Relaxed surfaces of MoAlSi (I4mm)

Miller indices refer to the conventional cell with roughly a = 3.2 Å, c = 8.2 Å. A slab's termination, or an adsorbate's site, needn't be the most stable one. Unless it was free, the lattice is the bulk crystal's, which may come from another functional.

A (001) slab (4 Al, 4 Mo and 4 Si atoms), relaxed in r2SCAN with the first 4 atoms held:
12
Lattice="3.2027 0 0 0 3.2027 0 0 0 29.8452" pbc="T T F"
Mo 0 0 12.942
Si 1.601 1.601 14.204
Al 0 0 15.641
Mo 1.601 1.601 17.117
Al 0 0 7.511
Mo 1.601 1.601 8.814
Si 0 0 10.117
Al 1.601 1.601 11.503
Si 0 0 18.354
Al 1.601 1.601 19.742
Mo 0 0 21.275
Si 1.601 1.601 22.27

A (110) slab (7 Al, 7 Mo and 7 Si atoms), relaxed in r2SCAN:
21
Lattice="4.5293 0 0 -2.2646 4.1756 0 0 0 28.1679" pbc="T T F"
Mo 2.265 4.17 7.31
Si 2.265 1.298 7.355
Al 0 2.687 7.388
Mo 2.265 0.018 9.564
Si 0 1.243 9.56
Al 2.265 2.724 9.567
Mo 0 0.004 11.819
Si 2.265 1.277 11.824
Al 0 2.707 11.823
Mo 2.265 0.004 14.084
Si 0 1.274 14.084
Al 2.265 2.702 14.084
Mo 0 0.004 16.349
Si 2.265 1.277 16.344
Al 0 2.707 16.345
Mo 2.265 0.018 18.604
Si 0 1.243 18.608
Al 2.265 2.724 18.601
Si 2.265 1.298 20.812
Al 0 2.687 20.78
Mo 2.265 4.17 20.858

A (103) slab (7 Al, 7 Mo and 7 Si atoms), relaxed in r2SCAN with the first 9 atoms held:
21
Lattice="3.2027 0 0 -1.6013 6.3651 0 0 0 27.2838" pbc="T T F"
Al 1.601 0.889 11.526
Si 1.601 5.103 11.492
Mo 0 3.066 11.59
Si 1.601 2.685 13.593
Al 0 4.837 13.627
Mo 0 0.649 13.691
Si 1.601 0.268 15.694
Al 0 2.42 15.728
Mo 1.601 4.597 15.792
Al 1.601 5.909 7.32
Mo 1.601 1.668 7.429
Si 0 3.591 7.505
Si 0 1.224 9.425
Mo 0 5.542 9.41
Al 1.601 3.349 9.493
Si 0 4.204 17.812
Al 1.601 6.339 17.789
Mo 1.601 2.15 17.919
Si 0 1.654 19.789
Mo 0 6.054 19.9
Al 1.601 3.924 19.953

A (105) slab (10 Al, 10 Mo and 10 Si atoms), relaxed in r2SCAN with the first 12 atoms held:
30
Lattice="3.2027 0 0 -1.6013 9.0301 0 0 0 28.8556" pbc="T T F"
Al 1.601 1.762 11.733
Mo 0 3.865 12.301
Si 1.601 5.868 12.68
Al 0 7.953 13.214
Mo 0 1.025 13.782
Si 1.601 3.029 14.161
Al 0 5.113 14.695
Mo 1.601 7.216 15.263
Si 1.601 0.189 15.642
Al 0 2.273 16.176
Mo 1.601 4.376 16.744
Si 0 6.379 17.123
Al 0 1.441 7.407
Mo 1.601 3.439 7.928
Si 0 5.293 8.42
Al 1.601 7.513 8.807
Mo 1.601 0.575 9.357
Si 0 2.585 9.776
Al 1.601 4.616 10.32
Mo 0 6.748 10.763
Si 1.601 8.73 11.223
Al 1.601 8.441 17.638
Mo 1.601 1.497 18.201
Si 0 3.497 18.626
Al 1.601 5.567 19.062
Mo 0 7.695 19.738
Si 0 0.672 19.923
Al 1.601 2.692 20.634
Mo 0 4.742 21.061
Si 1.601 6.575 21.335

A (001) slab (2 Al, 2 Mo and 2 Si atoms), relaxed in r2SCAN with the first 3 atoms held:
6
Lattice="3.2027 0 0 0 3.2027 0 0 0 21.4941" pbc="T T F"
Al 0 0 6.198
Mo 1.601 1.601 7.534
Si 0 0 8.778
Al 1.601 1.601 10.149
Mo 0 0 11.637
Si 1.601 1.601 12.67

A (001) slab (2 Al, 2 Mo and 2 Si atoms), relaxed in r2SCAN with the first 3 atoms held:
6
Lattice="3.2027 0 0 0 3.2027 0 0 0 21.4941" pbc="T T F"
Si 1.601 1.601 6.262
Mo 0 0 7.304
Al 1.601 1.601 8.778
Si 0 0 10.128
Mo 1.601 1.601 11.407
Al 0 0 12.727

A (001) slab with H added as an adsorbate (8 Al, 1 H, 8 Mo and 8 Si atoms), relaxed in r2SCAN with the first 12 atoms held:
25
Lattice="6.4054 0 0 0 6.4054 0 0 0 21.4941" pbc="T T F"
Al 0 0 6.198
Al 3.203 0 6.198
Al 0 3.203 6.198
Al 3.203 3.203 6.198
Mo 1.601 1.601 7.534
Mo 4.804 1.601 7.534
Mo 1.601 4.804 7.534
Mo 4.804 4.804 7.534
Si 0 0 8.778
Si 3.203 0 8.778
Si 0 3.203 8.778
Si 3.203 3.203 8.778
Al 4.805 1.6 10.144
Al 1.6 4.805 10.144
Al 4.805 4.805 10.146
Al 1.6 1.6 10.174
Mo 0 0 11.632
Mo 3.201 0 11.627
Mo 0 3.201 11.627
Mo 3.202 3.202 11.625
Si 4.802 1.602 12.658
Si 1.602 4.802 12.658
Si 4.803 4.803 12.656
Si 1.602 1.602 12.835
H 1.606 1.606 14.326

A (001) slab with H added as an adsorbate (8 Al, 1 H, 8 Mo and 8 Si atoms), relaxed in r2SCAN with the first 12 atoms held:
25
Lattice="6.4054 0 0 0 6.4054 0 0 0 21.4941" pbc="T T F"
Si 1.601 1.601 6.262
Si 4.804 1.601 6.262
Si 1.601 4.804 6.262
Si 4.804 4.804 6.262
Mo 0 0 7.304
Mo 3.203 0 7.304
Mo 0 3.203 7.304
Mo 3.203 3.203 7.304
Al 1.601 1.601 8.778
Al 4.804 1.601 8.778
Al 1.601 4.804 8.778
Al 4.804 4.804 8.778
Si 3.203 0 10.125
Si 0 3.203 10.125
Si 3.203 3.203 10.127
Si 0 0 10.169
Mo 1.598 1.598 11.401
Mo 4.807 1.598 11.401
Mo 1.598 4.807 11.401
Mo 4.807 4.807 11.401
Al 3.203 0 12.729
Al 0 3.203 12.729
Al 3.203 3.203 12.717
Al 0 0 13.031
H 0 0 14.632

A (001) slab with N added as an adsorbate (8 Al, 8 Mo, 1 N and 8 Si atoms), relaxed in r2SCAN with the first 12 atoms held:
25
Lattice="6.4054 0 0 0 6.4054 0 0 0 21.4941" pbc="T T F"
Si 1.601 1.601 6.262
Si 4.804 1.601 6.262
Si 1.601 4.804 6.262
Si 4.804 4.804 6.262
Mo 0 0 7.304
Mo 3.203 0 7.304
Mo 0 3.203 7.304
Mo 3.203 3.203 7.304
Al 1.601 1.601 8.778
Al 4.804 1.601 8.778
Al 1.601 4.804 8.778
Al 4.804 4.804 8.778
Si 3.202 3.208 10.116
Si 0 3.25 10.135
Si 0 6.358 10.135
Si 3.202 6.4 10.116
Mo 1.601 1.601 11.44
Mo 4.804 1.601 11.441
Mo 1.61 4.804 11.398
Mo 4.793 4.804 11.398
Al 3.202 3.284 12.727
Al 3.202 6.325 12.727
Al 6.405 3.392 12.863
Al 6.405 6.216 12.863
N 0 1.601 12.987

A (001) slab with N added as an adsorbate (8 Al, 8 Mo, 1 N and 8 Si atoms), relaxed in r2SCAN with the first 12 atoms held:
25
Lattice="6.4054 0 0 0 6.4054 0 0 0 21.4941" pbc="T T F"
Al 0 0 6.198
Al 3.203 0 6.198
Al 0 3.203 6.198
Al 3.203 3.203 6.198
Mo 1.601 1.601 7.534
Mo 4.804 1.601 7.534
Mo 1.601 4.804 7.534
Mo 4.804 4.804 7.534
Si 0 0 8.778
Si 3.203 0 8.778
Si 0 3.203 8.778
Si 3.203 3.203 8.778
Al 1.601 1.636 10.143
Al 1.601 4.77 10.143
Al 4.804 1.664 10.173
Al 4.804 4.742 10.173
Mo 3.217 0 11.572
Mo 6.391 0 11.572
Mo 0.013 3.203 11.754
Mo 3.19 3.203 11.754
Si 1.601 1.578 12.652
Si 1.601 4.827 12.652
Si 4.804 1.689 12.811
Si 4.804 4.716 12.811
N 4.804 0 13.144

A (001) slab (8 Al, 8 Mo and 8 Si atoms), relaxed in HSE06+D4 with the first 12 atoms held:
24
Lattice="6.4054 0 0 0 6.4054 0 0 0 21.4941" pbc="T T F"
Al 0 0 6.198
Al 3.203 0 6.198
Al 0 3.203 6.198
Al 3.203 3.203 6.198
Mo 1.601 1.601 7.534
Mo 4.804 1.601 7.534
Mo 1.601 4.804 7.534
Mo 4.804 4.804 7.534
Si 0 0 8.778
Si 3.203 0 8.778
Si 0 3.203 8.778
Si 3.203 3.203 8.778
Al 1.601 1.601 10.115
Al 4.804 1.601 10.115
Al 1.601 4.804 10.115
Al 4.804 4.804 10.115
Mo 0 0 11.577
Mo 3.203 0 11.577
Mo 0 3.203 11.577
Mo 3.203 3.203 11.577
Si 1.601 1.601 12.597
Si 4.804 1.601 12.597
Si 1.601 4.804 12.597
Si 4.804 4.804 12.597

A (001) slab with H added as an adsorbate (8 Al, 1 H, 8 Mo and 8 Si atoms), relaxed in HSE06+D4 with the first 12 atoms held:
25
Lattice="6.4054 0 0 0 6.4054 0 0 0 21.4941" pbc="T T F"
Al 0 0 6.198
Al 3.203 0 6.198
Al 0 3.203 6.198
Al 3.203 3.203 6.198
Mo 1.601 1.601 7.534
Mo 4.804 1.601 7.534
Mo 1.601 4.804 7.534
Mo 4.804 4.804 7.534
Si 0 0 8.778
Si 3.203 0 8.778
Si 0 3.203 8.778
Si 3.203 3.203 8.778
Al 1.601 1.601 10.145
Al 4.804 1.601 10.113
Al 1.601 4.804 10.113
Al 4.804 4.804 10.115
Mo 3.187 0.016 11.486
Mo 0.016 3.187 11.486
Mo 3.215 3.215 11.706
Mo 6.393 6.393 11.705
Si 4.804 1.601 12.584
Si 1.601 4.804 12.584
Si 4.804 4.804 12.582
Si 1.602 1.602 12.786
H 1.601 1.601 14.276

A (001) slab (8 Al, 8 Mo and 8 Si atoms), relaxed in HSE06+D4 with the first 12 atoms held:
24
Lattice="6.4054 0 0 0 6.4054 0 0 0 21.4941" pbc="T T F"
Si 1.601 1.601 6.262
Si 4.804 1.601 6.262
Si 1.601 4.804 6.262
Si 4.804 4.804 6.262
Mo 0 0 7.304
Mo 3.203 0 7.304
Mo 0 3.203 7.304
Mo 3.203 3.203 7.304
Al 1.601 1.601 8.778
Al 4.804 1.601 8.778
Al 1.601 4.804 8.778
Al 4.804 4.804 8.778
Si 0 0 10.098
Si 3.203 0 10.098
Si 0 3.203 10.098
Si 3.203 3.203 10.098
Mo 1.601 1.601 11.368
Mo 4.804 1.601 11.368
Mo 1.601 4.804 11.368
Mo 4.804 4.804 11.368
Al 0 0 12.655
Al 3.203 0 12.655
Al 0 3.203 12.655
Al 3.203 3.203 12.655

A (001) slab with N added as an adsorbate (8 Al, 8 Mo, 1 N and 8 Si atoms), relaxed in HSE06+D4 with the first 12 atoms held:
25
Lattice="6.4054 0 0 0 6.4054 0 0 0 21.4941" pbc="T T F"
Si 1.601 1.601 6.262
Si 4.804 1.601 6.262
Si 1.601 4.804 6.262
Si 4.804 4.804 6.262
Mo 0 0 7.304
Mo 3.203 0 7.304
Mo 0 3.203 7.304
Mo 3.203 3.203 7.304
Al 1.601 1.601 8.778
Al 4.804 1.601 8.778
Al 1.601 4.804 8.778
Al 4.804 4.804 8.778
Si 3.202 3.214 10.083
Si 0 3.257 10.113
Si 0 6.351 10.113
Si 3.202 6.394 10.083
Mo 1.602 1.601 11.402
Mo 4.803 1.601 11.402
Mo 1.611 4.804 11.357
Mo 4.792 4.804 11.356
Al 3.202 3.285 12.661
Al 3.202 6.323 12.661
Al 6.405 3.39 12.792
Al 6.405 6.218 12.792
N 0 1.601 12.909
